Relaxed surfaces of CoGe (P213)

Miller indices refer to the conventional cell with roughly a = 4.6 Å. A slab's termination, or an adsorbate's site, needn't be the most stable one. Unless it was free, the lattice is the bulk crystal's, which may come from another functional.

A (100) slab (24 Co and 24 Ge atoms), relaxed in r2SCAN with the first 16 atoms held:
48
Lattice="6.4726 0 0 0 6.5023 0 0 0 26.5184" pbc="T T F"
Co 5.601 1.563 11.597
Co 2.365 4.814 11.597
Ge 3.236 0.52 11.689
Ge 0 3.771 11.689
Ge 3.812 3.174 12.519
Ge 0.575 6.425 12.519
Co 1.6 2.288 12.63
Co 4.836 5.539 12.63
Co 5.744 3.155 13.865
Co 2.508 6.406 13.865
Ge 4.858 0.957 13.993
Ge 1.622 4.208 13.993
Ge 1.039 1.53 14.808
Ge 4.276 4.781 14.808
Co 3.236 2.42 14.921
Co 0 5.671 14.921
Ge 3.397 0.494 6.982
Ge 0.161 3.745 6.982
Co 5.581 1.607 7.172
Co 2.345 4.858 7.172
Ge 3.969 3.25 7.6
Ge 0.732 6.501 7.6
Co 1.741 2.289 8.053
Co 4.977 5.54 8.053
Co 5.784 3.232 9.317
Co 2.548 6.483 9.317
Ge 4.832 1.007 9.367
Ge 1.595 4.258 9.367
Ge 1.009 1.547 10.158
Ge 4.246 4.798 10.158
Co 3.227 2.455 10.349
Co 6.463 5.706 10.349
Co 5.587 1.554 16.166
Co 2.351 4.805 16.166
Ge 3.262 0.519 16.354
Ge 0.026 3.77 16.354
Ge 3.796 3.187 17.136
Ge 0.56 6.438 17.136
Co 1.582 2.219 17.195
Co 4.818 5.471 17.195
Co 5.759 3.036 18.463
Co 2.522 6.287 18.463
Ge 4.802 0.81 18.888
Ge 1.566 4.061 18.888
Co 3.198 2.437 19.33
Co 6.435 5.688 19.33
Ge 1.069 1.371 19.523
Ge 4.305 4.622 19.523

A (201) slab (40 Co and 40 Ge atoms), relaxed in r2SCAN with the first 20 atoms held:
80
Lattice="9.1747 0 0 4.5245 10.2761 0 0 0 22.862" pbc="T T F"
Ge 4.132 6.653 9.709
Ge 8.719 6.653 9.709
Ge 6.418 5.713 11.106
Ge 11.006 5.713 11.106
Co 2.802 0.71 11.169
Co 7.389 0.71 11.169
Co 1.753 3.342 11.237
Co 6.341 3.342 11.237
Ge 7.232 8.418 11.397
Ge 11.819 8.418 11.397
Ge 4.922 10.103 11.467
Ge 9.51 10.103 11.467
Co 4.011 4.913 11.607
Co 8.598 4.913 11.607
Co 5.051 7.536 11.71
Co 9.638 7.536 11.71
Ge 4.153 2.548 11.756
Ge 8.74 2.548 11.756
Ge 1.852 1.608 13.153
Ge 6.439 1.608 13.153
Ge 1.792 3.626 6.918
Ge 6.38 3.626 6.918
Ge 7.307 6.289 7.157
Ge 11.895 6.289 7.157
Ge 5.074 8.04 7.17
Ge 9.662 8.04 7.17
Co 7.391 8.808 7.19
Co 11.979 8.808 7.19
Ge 4.105 0.555 7.265
Ge 8.693 0.555 7.265
Co 1.748 1.268 7.318
Co 6.335 1.268 7.318
Co 3.99 2.882 7.597
Co 8.578 2.882 7.597
Co 5.075 5.483 7.651
Co 9.662 5.483 7.651
Ge 6.319 9.794 8.992
Ge 10.906 9.794 8.992
Co 2.802 4.818 9.112
Co 7.39 4.818 9.112
Co 6.333 7.395 9.204
Co 10.92 7.395 9.204
Ge 2.68 2.208 9.338
Ge 7.267 2.208 9.338
Ge 5.009 3.913 9.396
Ge 9.597 3.913 9.396
Co 8.554 9.014 9.587
Co 13.141 9.014 9.587
Co 5.039 1.351 9.667
Co 9.627 1.351 9.667
Co 7.288 6.91 13.207
Co 11.875 6.91 13.207
Co 6.27 9.52 13.256
Co 10.857 9.52 13.256
Ge 2.704 4.368 13.463
Ge 7.291 4.368 13.463
Ge 4.935 6.04 13.525
Ge 9.522 6.04 13.525
Co 4.05 0.85 13.67
Co 8.637 0.85 13.67
Co 5.089 3.425 13.734
Co 9.677 3.425 13.734
Ge 4.023 8.732 13.871
Ge 8.61 8.732 13.871
Co 2.792 2.774 15.181
Co 7.379 2.774 15.181
Co 6.246 5.36 15.28
Co 10.833 5.36 15.28
Co 3.984 6.98 15.55
Co 8.572 6.98 15.55
Ge 6.333 7.693 15.584
Ge 10.92 7.693 15.584
Ge 2.822 0.209 15.708
Ge 7.41 0.209 15.708
Ge 5.028 2.007 15.719
Ge 9.615 2.007 15.719
Co 5.101 9.722 15.661
Co 9.689 9.722 15.661
Ge 4.057 4.614 15.978
Ge 8.644 4.614 15.978
